Relaxed structures: I4/mmm MoSi2(001) on I-4 ZnGa2Se4(001)

13 cells of MoSi2(001) on 4 of ZnGa2Se4(001), with [2-30] along [010]; the film is strained by −4.0% and −4.0% in the plane and +2.3% along its normal. The learned potential PET-MAD placed the film on the substrate, for up to three pairs of terminations. DFT then relaxed up to 6 Å on each side of the interface, with the rest of the substrate held and the rest of the film rigid, and the same atoms of each slab alone.

The interface (32 Ga, 39 Mo, 64 Se, 78 Si and 16 Zn atoms), relaxed in r2SCAN+rVV10:
229
Lattice="0 11.0653 0 -11.0653 0 0 0 0 46.08" pbc="T T F"
Se -8.849 3.913 6.928
Se -4.54 4.588 6.874
Se -3.317 9.446 6.928
Se -10.072 10.121 6.874
Se -6.529 0.933 7.019
Se -1.926 2.103 7.044
Se -0.997 6.466 7.019
Se -7.459 7.636 7.044
Zn -10.955 1.184 7.539
Zn -5.422 6.717 7.539
Ga -6.615 3.248 7.551
Ga -1.083 8.781 7.551
Ga -3.009 0.351 8.186
Ga -8.541 5.883 8.186
Ga -2.643 5.353 8.355
Ga -8.176 10.885 8.355
Se -9.625 1.357 9.742
Se -4.093 6.89 9.742
Se -4.358 1.512 9.84
Se -1.266 3.978 9.816
Se -7.025 4.359 9.826
Se -9.89 7.045 9.84
Se -6.799 9.511 9.816
Se -1.493 9.892 9.826
Ga -11.015 0.02 11.247
Zn -2.788 2.737 11.232
Ga -0.041 5.501 11.217
Ga -5.482 5.553 11.247
Zn -8.32 8.27 11.232
Ga -5.574 11.033 11.217
Zn -8.276 2.804 11.252
Zn -2.744 8.337 11.252
Se -6.97 1.295 12.684
Se -1.437 1.295 12.684
Se -9.628 4.238 12.684
Se -4.096 4.238 12.684
Se -6.97 6.828 12.684
Se -1.437 6.828 12.684
Se -9.628 9.771 12.684
Se -4.096 9.771 12.684
Ga -5.533 2.766 13.954
Ga 0 2.766 13.954
Ga -5.533 8.299 13.954
Ga 0 8.299 13.954
Se -9.594 1.329 15.224
Se -4.061 1.329 15.224
Se -7.004 4.204 15.224
Se -1.472 4.204 15.224
Se -9.594 6.862 15.224
Se -4.061 6.862 15.224
Se -7.004 9.736 15.224
Se -1.472 9.736 15.224
Zn -5.533 0 16.673
Zn 0 0 16.673
Ga -8.299 2.766 16.673
Ga -2.766 2.766 16.673
Zn -5.533 5.533 16.673
Zn 0 5.533 16.673
Ga -8.299 8.299 16.673
Ga -2.766 8.299 16.673
Se -6.862 1.472 18.122
Se -1.329 1.472 18.122
Se -9.736 4.061 18.122
Se -4.204 4.061 18.122
Se -6.862 7.004 18.122
Se -1.329 7.004 18.122
Se -9.736 9.594 18.122
Se -4.204 9.594 18.122
Ga -8.299 0 19.392
Ga -2.766 0 19.392
Ga -8.299 5.533 19.392
Ga -2.766 5.533 19.392
Se -9.771 1.437 20.662
Se -4.238 1.437 20.662
Se -6.828 4.096 20.662
Se -1.295 4.096 20.662
Se -9.771 6.97 20.662
Se -4.238 6.97 20.662
Se -6.828 9.628 20.662
Se -1.295 9.628 20.662
Ga -5.552 0.04 22.121
Ga -0.002 0.006 22.123
Zn -8.306 2.771 22.069
Ga -11.018 5.47 22.115
Ga -5.552 5.551 22.091
Zn -2.714 8.228 22.071
Zn -8.348 8.353 22.08
Zn -2.773 2.788 22.176
Se -7.027 1.356 23.544
Se -7.038 6.854 23.453
Se -4.009 9.751 23.457
Se -1.314 1.349 23.629
Se -9.535 4.228 23.572
Se -4.136 4.32 23.585
Se -1.375 6.798 23.569
Se -9.648 9.786 23.616
Ga -5.597 8.411 24.595
Ga -5.693 2.936 24.89
Ga -10.934 8.204 24.904
Ga -10.798 2.671 24.97
Se -4.042 1.324 25.485
Se -7.05 9.833 25.871
Se -9.526 6.715 26.202
Se -7.26 4.079 26.332
Se -1.052 4.26 26.321
Se -4.912 6.831 26.27
Se -1.608 8.903 26.411
Zn -2.439 6.538 26.467
Se -9.495 1.314 26.634
Ga -2.982 2.797 27.055
Ga -7.417 7.7 27.074
Zn -5.144 10.904 27.061
Si -6.945 4.995 28.55
Si -9.772 6.859 28.616
Si -5.085 7.599 28.603
Si -10.459 0.2 28.724
Si -8.933 2.571 28.67
Si -0.247 4.255 28.716
Si -1.135 8.53 28.724
Si -3.585 10.161 28.734
Si -6.302 0.972 28.807
Si -1.879 1.681 28.812
Si -4.511 3.57 28.776
Si -2.855 6.011 28.76
Si -8.039 9.593 28.789
Mo -7.431 7.307 29.609
Mo -9.169 4.753 29.989
Mo -8.38 0.51 30.121
Mo -4.097 1.324 30.136
Mo -6.665 3.042 30.126
Mo -4.977 5.597 30.138
Mo -0.683 6.409 30.087
Mo -10.064 8.97 30.121
Mo -5.791 9.843 30.125
Mo -1.501 10.674 30.083
Mo -10.922 2.229 30.196
Mo -2.389 3.885 30.192
Mo -3.229 8.134 30.153
Si -7.097 5.215 31.35
Si -9.593 6.862 31.337
Si -10.481 0.053 31.419
Si -6.218 0.893 31.394
Si -1.984 1.748 31.418
Si -8.774 2.642 31.417
Si -4.529 3.448 31.408
Si -0.241 4.334 31.422
Si -2.828 6.007 31.417
Si -5.412 7.721 31.361
Si -1.117 8.546 31.42
Si -7.918 9.389 31.353
Si -3.659 10.272 31.388
Si -8.347 0.481 32.729
Si -4.102 1.331 32.727
Si -10.909 2.186 32.745
Si -6.644 3.048 32.719
Si -2.394 3.887 32.73
Si -9.197 4.751 32.731
Si -4.952 5.59 32.727
Si -0.677 6.444 32.727
Si -3.256 8.144 32.731
Si -10.044 8.987 32.718
Si -5.795 9.847 32.713
Si -1.542 10.691 32.737
Si -7.499 7.295 32.775
Mo -10.479 0.058 34.071
Mo -6.223 0.91 34.071
Mo -1.967 1.761 34.071
Mo -8.776 2.612 34.071
Mo -4.52 3.463 34.071
Mo -0.265 4.314 34.071
Mo -7.074 5.165 34.071
Mo -2.818 6.017 34.071
Mo -9.627 6.868 34.071
Mo -5.372 7.719 34.071
Mo -1.116 8.57 34.071
Mo -7.925 9.421 34.071
Mo -3.669 10.273 34.071
Si -8.35 0.483 35.378
Si -4.094 1.335 35.378
Si -10.903 2.186 35.378
Si -6.647 3.037 35.378
Si -2.391 3.888 35.378
Si -9.201 4.739 35.378
Si -4.945 5.591 35.378
Si -0.689 6.442 35.378
Si -7.499 7.293 35.378
Si -3.243 8.144 35.378
Si -10.052 8.995 35.378
Si -5.796 9.847 35.378
Si -1.54 10.698 35.378
Si -10.477 0.057 36.709
Si -6.221 0.908 36.709
Si -1.965 1.76 36.709
Si -8.775 2.611 36.709
Si -4.519 3.462 36.709
Si -0.263 4.313 36.709
Si -7.072 5.164 36.709
Si -2.816 6.016 36.709
Si -9.626 6.867 36.709
Si -5.37 7.718 36.709
Si -1.114 8.569 36.709
Si -7.923 9.42 36.709
Si -3.668 10.271 36.709
Mo -8.349 0.483 37.96
Mo -4.093 1.334 37.96
Mo -10.903 2.186 37.96
Mo -6.647 3.037 37.96
Mo -2.391 3.888 37.96
Mo -9.2 4.739 37.96
Mo -4.944 5.59 37.96
Mo -0.689 6.441 37.96
Mo -7.498 7.293 37.96
Mo -3.242 8.144 37.96
Mo -10.052 8.995 37.96
Mo -5.796 9.846 37.96
Mo -1.54 10.697 37.96
Si -10.474 0.06 39.312
Si -6.218 0.911 39.312
Si -1.962 1.762 39.312
Si -8.772 2.613 39.312
Si -4.516 3.464 39.312
Si -0.26 4.316 39.312
Si -7.069 5.167 39.312
Si -2.814 6.018 39.312
Si -9.623 6.869 39.312
Si -5.367 7.72 39.312
Si -1.111 8.571 39.312
Si -7.921 9.423 39.312
Si -3.665 10.274 39.312

The strained slab of I4/mmm MoSi2(001) alone (39 Mo and 78 Si atoms), relaxed in r2SCAN+rVV10:
117
Lattice="0 11.0653 0 -11.0653 0 0 0 0 24" pbc="T T F"
Si -10.457 0.07 6.7
Si -6.202 0.921 6.7
Si -1.946 1.772 6.7
Si -8.755 2.623 6.7
Si -4.499 3.474 6.7
Si -0.243 4.326 6.7
Si -7.053 5.177 6.7
Si -2.797 6.028 6.7
Si -9.606 6.879 6.7
Si -5.35 7.73 6.7
Si -1.094 8.582 6.7
Si -7.904 9.433 6.7
Si -3.648 10.284 6.7
Mo -8.33 0.495 8.05
Mo -4.074 1.347 8.05
Mo -10.883 2.198 8.05
Mo -6.627 3.049 8.05
Mo -2.371 3.9 8.05
Mo -9.181 4.751 8.05
Mo -4.925 5.602 8.05
Mo -0.669 6.454 8.05
Mo -7.478 7.305 8.05
Mo -3.222 8.156 8.05
Mo -10.032 9.007 8.05
Mo -5.776 9.858 8.05
Mo -1.52 10.71 8.05
Si -10.458 0.07 9.326
Si -6.202 0.921 9.326
Si -1.946 1.772 9.326
Si -8.755 2.623 9.326
Si -4.499 3.475 9.326
Si -0.243 4.326 9.326
Si -7.053 5.177 9.326
Si -2.797 6.028 9.326
Si -9.607 6.879 9.326
Si -5.351 7.731 9.326
Si -1.095 8.582 9.326
Si -7.904 9.433 9.326
Si -3.648 10.284 9.326
Si -8.331 0.497 10.655
Si -4.075 1.348 10.655
Si -10.885 2.199 10.655
Si -6.629 3.05 10.655
Si -2.373 3.901 10.655
Si -9.182 4.752 10.655
Si -4.926 5.604 10.655
Si -0.671 6.455 10.655
Si -7.48 7.306 10.655
Si -3.224 8.157 10.655
Si -10.034 9.008 10.655
Si -5.778 9.86 10.655
Si -1.522 10.711 10.655
Mo -10.46 0.071 11.999
Mo -6.204 0.922 11.999
Mo -1.948 1.774 11.999
Mo -8.757 2.625 11.999
Mo -4.501 3.476 11.999
Mo -0.245 4.327 11.999
Mo -7.055 5.178 11.999
Mo -2.799 6.029 11.999
Mo -9.608 6.881 11.999
Mo -5.352 7.732 11.999
Mo -1.097 8.583 11.999
Mo -7.906 9.434 11.999
Mo -3.65 10.285 11.999
Si -8.331 0.496 13.306
Si -4.075 1.347 13.306
Si -10.884 2.199 13.306
Si -6.628 3.05 13.306
Si -2.372 3.901 13.306
Si -9.182 4.752 13.306
Si -4.926 5.603 13.306
Si -0.67 6.455 13.306
Si -7.479 7.306 13.306
Si -3.223 8.157 13.306
Si -10.033 9.008 13.306
Si -5.777 9.859 13.306
Si -1.521 10.711 13.306
Si -10.458 0.07 14.637
Si -6.202 0.921 14.637
Si -1.946 1.772 14.637
Si -8.756 2.624 14.637
Si -4.5 3.475 14.637
Si -0.244 4.326 14.637
Si -7.053 5.177 14.637
Si -2.797 6.028 14.637
Si -9.607 6.88 14.637
Si -5.351 7.731 14.637
Si -1.095 8.582 14.637
Si -7.904 9.433 14.637
Si -3.648 10.284 14.637
Mo -8.33 0.496 15.888
Mo -4.074 1.347 15.888
Mo -10.883 2.198 15.888
Mo -6.628 3.05 15.888
Mo -2.372 3.901 15.888
Mo -9.181 4.752 15.888
Mo -4.925 5.603 15.888
Mo -0.669 6.454 15.888
Mo -7.479 7.305 15.888
Mo -3.223 8.157 15.888
Mo -10.032 9.008 15.888
Mo -5.776 9.859 15.888
Mo -1.521 10.71 15.888
Si -10.455 0.072 17.24
Si -6.199 0.923 17.24
Si -1.943 1.775 17.24
Si -8.753 2.626 17.24
Si -4.497 3.477 17.24
Si -0.241 4.328 17.24
Si -7.05 5.179 17.24
Si -2.794 6.031 17.24
Si -9.604 6.882 17.24
Si -5.348 7.733 17.24
Si -1.092 8.584 17.24
Si -7.901 9.435 17.24
Si -3.646 10.287 17.24

The interface (32 Ga, 39 Mo, 64 Se, 78 Si and 16 Zn atoms), relaxed in r2SCAN+rVV10:
229
Lattice="0 11.0653 0 -11.0653 0 0 0 0 46.08" pbc="T T F"
Se -9.686 1.327 6.896
Se -1.378 4.205 6.894
Se -4.153 6.859 6.896
Se -6.911 9.737 6.894
Ga -2.75 0.028 6.979
Ga -8.283 5.561 6.979
Se -4.337 1.556 7.09
Se -6.733 3.994 7.091
Se -9.869 7.089 7.09
Se -1.2 9.527 7.091
Ga -10.845 0.152 8.499
Zn -8.511 2.568 8.51
Zn -2.559 2.982 8.516
Ga -0.213 5.385 8.493
Ga -5.312 5.685 8.499
Zn -2.978 8.1 8.51
Zn -8.092 8.514 8.516
Ga -5.745 10.917 8.493
Se -1.423 1.281 9.921
Se -9.644 4.256 9.925
Se -6.956 6.813 9.921
Se -4.112 9.789 9.925
Se -6.99 1.306 9.966
Se -4.074 4.233 9.978
Se -1.457 6.839 9.966
Se -9.607 9.765 9.978
Ga -5.534 2.765 11.223
Ga -0.001 2.767 11.229
Ga -5.533 8.299 11.229
Ga -0.002 8.298 11.223
Se -9.594 1.329 12.484
Se -4.061 1.329 12.484
Se -7.004 4.204 12.484
Se -1.472 4.204 12.484
Se -9.594 6.862 12.484
Se -4.061 6.862 12.484
Se -7.004 9.736 12.484
Se -1.472 9.736 12.484
Zn -5.533 0 13.933
Zn 0 0 13.933
Ga -8.299 2.766 13.933
Ga -2.766 2.766 13.933
Zn -5.533 5.533 13.933
Zn 0 5.533 13.933
Ga -8.299 8.299 13.933
Ga -2.766 8.299 13.933
Se -6.862 1.472 15.382
Se -1.329 1.472 15.382
Se -9.736 4.061 15.382
Se -4.204 4.061 15.382
Se -6.862 7.004 15.382
Se -1.329 7.004 15.382
Se -9.736 9.594 15.382
Se -4.204 9.594 15.382
Ga -8.299 0 16.652
Ga -2.766 0 16.652
Ga -8.299 5.533 16.652
Ga -2.766 5.533 16.652
Se -9.771 1.437 17.922
Se -4.238 1.437 17.922
Se -6.828 4.096 17.922
Se -1.295 4.096 17.922
Se -9.771 6.97 17.922
Se -4.238 6.97 17.922
Se -6.828 9.628 17.922
Se -1.295 9.628 17.922
Ga -5.533 0 19.371
Ga 0 0 19.371
Zn -8.299 2.766 19.371
Zn -2.766 2.766 19.371
Ga -5.533 5.533 19.371
Ga 0 5.533 19.371
Zn -8.299 8.299 19.371
Zn -2.766 8.299 19.371
Se -6.97 1.295 20.82
Se -1.437 1.295 20.82
Se -9.628 4.238 20.82
Se -4.096 4.238 20.82
Se -6.97 6.828 20.82
Se -1.437 6.828 20.82
Se -9.628 9.771 20.82
Se -4.096 9.771 20.82
Ga -11.05 2.743 22.082
Ga -5.564 2.778 22.061
Ga -5.543 8.316 22.059
Ga -11.054 8.331 22.167
Se -4.156 1.209 23.205
Se -7.004 4.233 23.346
Se -9.489 6.836 23.302
Se -3.97 6.956 23.282
Se -1.482 4.138 23.365
Se -7.035 9.677 23.367
Se -9.649 1.362 23.492
Se -1.296 9.867 23.573
Ga -2.893 2.642 24.637
Zn -10.941 5.473 24.692
Zn -5.416 5.622 24.663
Ga -2.774 8.428 24.81
Zn -5.539 11.014 24.804
Ga -8.348 2.907 24.869
Ga -8.038 8.078 24.868
Zn -0.092 0.464 25.252
Se -4.347 3.927 25.996
Se -1.294 6.992 26.049
Se -2.284 1.005 26.244
Se -7.091 1.215 26.228
Se -9.608 4.267 26.336
Se -4.513 9.372 26.273
Se -6.836 6.606 26.362
Se -9.549 9.052 26.411
Ga -2.437 5.086 26.961
Ga -9.629 0.497 27.187
Si -7.039 0.739 28.634
Si -2.664 1.479 28.594
Si -6.248 7.461 28.614
Si -8.77 9.137 28.632
Si -4.408 10.062 28.594
Si -9.645 2.46 28.669
Si -5.364 3.32 28.739
Si -1.145 4.057 28.718
Si -7.976 4.941 28.699
Si -0.388 10.861 28.703
Si -3.685 5.825 28.826
Si -10.445 6.606 28.762
Si -1.942 8.413 28.762
Mo -4.896 1.168 29.932
Mo -6.588 9.6 29.936
Mo -9.156 0.228 29.959
Mo -0.679 1.974 30.051
Mo -7.53 2.839 30.058
Mo -3.228 3.648 30.133
Mo -10.089 4.511 30.121
Mo -5.792 5.373 30.064
Mo -1.518 6.212 30.143
Mo -8.339 7.056 30.055
Mo -4.074 7.934 30.053
Mo -10.912 8.764 30.078
Mo -2.424 10.504 30.11
Si -7.048 0.678 31.294
Si -9.618 2.361 31.341
Si -6.207 7.514 31.34
Si -8.746 9.201 31.325
Si -4.534 10.075 31.334
Si -0.236 10.907 31.329
Si -2.812 1.546 31.37
Si -5.386 3.238 31.351
Si -1.119 4.089 31.392
Si -7.933 4.946 31.362
Si -3.66 5.789 31.376
Si -10.462 6.649 31.375
Si -1.967 8.358 31.37
Si -9.181 0.258 32.67
Si -4.941 1.119 32.677
Si -0.679 1.963 32.686
Si -7.496 2.809 32.669
Si -3.24 3.671 32.686
Si -10.049 4.51 32.684
Si -5.792 5.376 32.679
Si -1.532 6.225 32.684
Si -8.338 7.077 32.68
Si -4.089 7.932 32.674
Si -10.894 8.782 32.675
Si -6.64 9.63 32.671
Si -2.383 10.482 32.684
Mo -7.066 0.691 34.021
Mo -2.81 1.542 34.021
Mo -9.619 2.393 34.021
Mo -5.363 3.244 34.021
Mo -1.107 4.096 34.021
Mo -7.917 4.947 34.021
Mo -3.661 5.798 34.021
Mo -10.47 6.649 34.021
Mo -6.214 7.5 34.021
Mo -1.958 8.352 34.021
Mo -8.768 9.203 34.021
Mo -4.512 10.054 34.021
Mo -0.256 10.905 34.021
Si -9.192 0.265 35.327
Si -4.937 1.116 35.327
Si -0.681 1.967 35.327
Si -7.49 2.818 35.327
Si -3.234 3.67 35.327
Si -10.044 4.521 35.327
Si -5.788 5.372 35.327
Si -1.532 6.223 35.327
Si -8.341 7.074 35.327
Si -4.085 7.926 35.327
Si -10.895 8.777 35.327
Si -6.639 9.628 35.327
Si -2.383 10.479 35.327
Si -7.064 0.69 36.658
Si -2.808 1.541 36.658
Si -9.618 2.392 36.658
Si -5.362 3.243 36.658
Si -1.106 4.095 36.658
Si -7.915 4.946 36.658
Si -3.659 5.797 36.658
Si -10.469 6.648 36.658
Si -6.213 7.499 36.658
Si -1.957 8.35 36.658
Si -8.766 9.202 36.658
Si -4.51 10.053 36.658
Si -0.255 10.904 36.658
Mo -9.192 0.265 37.909
Mo -4.936 1.116 37.909
Mo -0.68 1.967 37.909
Mo -7.49 2.818 37.909
Mo -3.234 3.669 37.909
Mo -10.043 4.52 37.909
Mo -5.787 5.372 37.909
Mo -1.531 6.223 37.909
Mo -8.341 7.074 37.909
Mo -4.085 7.925 37.909
Mo -10.894 8.776 37.909
Mo -6.638 9.627 37.909
Mo -2.382 10.479 37.909
Si -7.061 0.692 39.262
Si -2.805 1.543 39.262
Si -9.615 2.394 39.262
Si -5.359 3.246 39.262
Si -1.103 4.097 39.262
Si -7.912 4.948 39.262
Si -3.656 5.799 39.262
Si -10.466 6.65 39.262
Si -6.21 7.502 39.262
Si -1.954 8.353 39.262
Si -8.763 9.204 39.262
Si -4.508 10.055 39.262
Si -0.252 10.906 39.262
